Relaxed surfaces of Cd6STe5 (P3m1)

Miller indices refer to the conventional cell with roughly a = 4.5 Å, c = 22.2 Å. A slab's termination, or an adsorbate's site, needn't be the most stable one. Unless it was free, the lattice is the bulk crystal's, which may come from another functional.

A (11-20) slab (30 Cd, 5 S and 25 Te atoms), relaxed in r2SCAN+rVV10:
60
Lattice="7.8464 0 0 0 22.2128 0 0 0 23.4402" pbc="T T F"
Te 5.132 9.817 6.838
Te 7.788 13.622 6.845
Te 2.6 17.419 6.843
Te 2.516 5.915 6.93
Te 5.218 21.26 6.884
S 0.107 2.498 7.591
Cd 7.51 10.986 7.641
Cd 2.329 14.783 7.633
Cd 4.85 7.19 7.657
Cd 4.962 18.611 7.661
Cd 7.589 0.071 7.798
Cd 2.367 3.418 8.117
Cd 1.371 6.877 9.303
Cd 4.023 10.664 9.268
Cd 6.687 14.451 9.289
Cd 1.513 18.183 9.315
Te 1.362 9.715 9.422
Te 4.024 13.5 9.406
Te 6.674 17.295 9.406
Cd 4.137 22.073 9.351
Te 6.548 5.974 9.471
Te 1.522 21.012 9.472
Cd 6.608 3.146 9.626
S 4.079 2.405 9.664
S 0.135 2.413 11.72
Cd 2.68 3.098 11.72
Te 2.587 5.953 11.72
Cd 5.222 7 11.72
Te 5.221 9.819 11.72
Cd 0.062 10.705 11.72
Te 0.048 13.546 11.72
Cd 2.73 14.442 11.72
Te 2.737 17.275 11.72
Cd 5.393 18.258 11.72
Te 5.386 21.097 11.72
Cd 0.193 22.067 11.72
S 4.079 2.405 13.776
Cd 6.608 3.146 13.814
Te 6.548 5.974 13.969
Te 1.362 9.715 14.018
Te 4.024 13.5 14.034
Te 6.674 17.295 14.034
Te 1.522 21.012 13.968
Cd 1.371 6.877 14.138
Cd 1.513 18.183 14.126
Cd 4.137 22.073 14.089
Cd 4.023 10.664 14.172
Cd 6.687 14.451 14.151
Cd 2.367 3.418 15.324
Cd 7.589 0.071 15.642
S 0.107 2.498 15.85
Cd 4.85 7.19 15.783
Cd 7.51 10.986 15.799
Cd 2.329 14.783 15.807
Cd 4.962 18.611 15.779
Te 2.516 5.915 16.51
Te 5.132 9.817 16.603
Te 7.788 13.622 16.595
Te 2.6 17.419 16.597
Te 5.218 21.26 16.556

A (01-18) slab (30 Cd, 5 S and 25 Te atoms), relaxed in r2SCAN+rVV10 with the first 12 atoms held:
60
Lattice="4.5301 0 0 0 38.4506 0 0 0 23.9211" pbc="T T F"
Cd 0 6.403 11.723
Te 2.265 4.754 11.788
Cd 0 38.378 11.817
S 2.265 11.069 11.921
Cd 0 31.903 11.911
Te 2.265 36.73 11.882
Cd 0 25.428 12.006
Te 2.265 30.255 11.976
Cd 0 18.953 12.1
Te 2.265 23.78 12.07
Cd 0 12.475 12.198
Te 2.265 17.309 12.159
Te 2.265 36.534 6.994
Te 2.265 30.027 7.078
Te 2.265 17.094 7.235
Te 2.265 23.541 7.167
Te 2.265 10.646 7.313
S 2.265 5.206 7.653
Cd 0 37.9 7.769
Cd 0 31.384 7.862
Cd 0 18.435 8.04
Cd 0 24.898 7.952
Cd 0 11.999 8.107
Cd 0 6.181 8.247
Cd 2.265 3.315 9.316
Te 0 1.619 9.477
Cd 2.265 35.206 9.46
Cd 2.265 28.725 9.561
Te 0 33.52 9.609
Cd 2.265 15.808 9.731
Cd 2.265 22.255 9.659
Te 0 27.035 9.702
Te 0 20.562 9.809
S 0 8.125 9.861
Cd 2.265 9.462 9.865
Te 0 14.111 9.892
Te 0 8.029 14.038
Te 0 1.622 14.071
Cd 2.265 9.715 14.105
S 0 14.129 14.153
Te 0 33.587 14.182
Cd 2.265 3.316 14.251
Cd 2.265 15.44 14.309
Te 0 27.095 14.283
Cd 2.265 28.774 14.435
Cd 2.265 35.266 14.358
Te 0 20.453 14.489
Cd 2.265 22.169 14.484
Cd 0 5.975 15.875
Cd 0 12.324 15.872
Cd 0 17.983 15.854
Cd 0 38.009 15.902
Cd 0 24.967 16.049
Cd 0 31.508 16.001
S 2.265 16.941 16.336
Te 2.265 10.989 16.631
Te 2.265 4.642 16.714
Te 2.265 36.688 16.764
Te 2.265 23.641 16.879
Te 2.265 30.189 16.852

A (11-21) slab (30 Cd, 5 S and 25 Te atoms), relaxed in r2SCAN+rVV10 with the first 23 atoms held:
60
Lattice="7.8464 0 0 3.9232 22.3279 0 0 0 25.3615" pbc="T T F"
S 7.846 2.058 10.577
Cd 2.615 2.641 10.636
Te 2.615 5.45 10.923
Cd 5.231 6.444 11.024
Te 5.231 9.242 11.309
Cd 7.846 10.241 11.411
Te 7.846 13.04 11.697
Cd 2.615 14.04 11.799
Te 10.462 16.838 12.084
Cd 5.231 17.837 12.186
Te 5.231 20.635 12.471
Cd 7.846 21.635 12.573
S 3.923 1.829 12.83
Cd 6.539 2.411 12.89
Te 6.539 5.221 13.176
Cd 1.308 6.214 13.278
Te 9.154 9.012 13.563
Cd 3.923 10.011 13.665
Te 3.923 12.81 13.95
Cd 6.539 13.81 14.052
Te 6.539 16.608 14.337
Cd 9.154 17.608 14.439
Te 9.154 20.405 14.725
Te 7.812 13.323 6.889
Te 10.36 17.445 7.271
Cd 9.945 14.727 7.688
Te 5.112 21.167 7.684
Cd 4.89 18.446 8.239
Te 6.325 5.845 8.494
S 3.916 2.191 8.565
Cd 7.502 22.061 8.651
Te 8.87 9.637 8.834
Cd 6.098 3.196 9.183
Cd 6.714 14.072 9.232
Cd 8.71 6.943 9.357
Te 3.945 13.355 9.409
Cd 3.422 10.647 9.66
Cd 9.185 17.917 9.746
Te 6.547 16.94 9.857
Cd 3.983 21.851 10.156
Te 9.24 20.725 10.301
S 7.9 1.556 14.882
Cd 3.983 21.295 14.924
Cd 2.576 2.3 14.982
Te 2.574 5.115 15.519
Cd 5.309 5.885 15.607
Te 5.491 8.754 15.691
Cd 10.062 14.013 15.792
Cd 8.113 10.124 15.968
Cd 4.826 17.726 16.197
Cd 6.151 2.341 16.5
Te 7.678 12.787 16.474
Cd 7.377 21.404 16.562
Te 10.266 16.548 16.836
S 3.876 1.476 16.986
Cd 8.557 6.075 17.333
Cd 3.371 8.704 17.255
Te 5.022 20.264 17.324
Te 6.283 4.712 17.969
Te 8.849 8.655 18.39

A (11-22) slab (30 Cd, 5 S and 25 Te atoms), relaxed in r2SCAN+rVV10 with the first 20 atoms held:
60
Lattice="7.8464 0 0 0 22.67 0 0 0 24.984" pbc="T T F"
Te 6.539 4.463 10.867
Te 2.615 16.131 10.935
Cd 1.308 5.442 11.067
Cd 5.231 17.116 11.136
Te 1.308 8.197 11.629
Te 5.231 19.871 11.698
Cd 3.923 9.181 11.829
Cd 0 20.856 11.899
S 0 0.669 12.405
Te 3.923 11.938 12.392
Cd 2.615 1.243 12.522
Cd 6.539 12.923 12.592
Te 2.615 4.01 13.087
Te 6.539 15.679 13.154
Cd 5.231 4.989 13.286
Cd 1.308 16.663 13.355
Te 5.231 7.745 13.848
Te 1.308 19.418 13.917
Cd 0 8.729 14.049
Cd 3.923 20.404 14.118
Te 1.274 8.926 6.898
Te 5.085 20.749 6.907
Te 3.809 13.029 7.726
Cd 3.373 10.291 7.834
Cd 7.297 21.808 7.929
S 0.055 1.498 8.372
Te 2.382 4.969 8.495
Te 6.253 16.697 8.529
Cd 6.183 13.945 8.797
Cd 2.314 2.269 9.081
Cd 0.153 9.459 9.282
Cd 4.731 6.017 9.382
Te 5.238 8.743 9.387
Cd 0.792 17.619 9.436
Cd 4.066 21.144 9.364
Te 1.33 20.324 9.484
Te 0.019 12.263 10.219
Cd 2.614 13.358 10.209
S 3.974 0.905 10.412
Cd 6.455 1.666 10.391
S 3.911 0.276 14.541
Cd 6.489 0.901 14.526
Te 7.811 11.529 14.718
Cd 2.697 12.306 14.86
Te 6.784 3.67 15.215
Te 2.858 15.177 15.227
Cd 1.619 4.877 15.592
Cd 5.454 16.495 15.651
Cd 3.523 8.682 15.809
Cd 7.341 20.242 15.813
Cd 2.047 0.853 16.128
Te 1.119 7.469 16.373
Te 4.961 19.097 16.457
S 7.663 22.58 16.548
Cd 5.991 12.37 16.617
Cd 4.708 3.363 16.794
Cd 0.77 15.007 16.818
Te 3.66 11.078 17.207
Te 2.305 3.107 17.803
Te 6.243 14.849 17.928
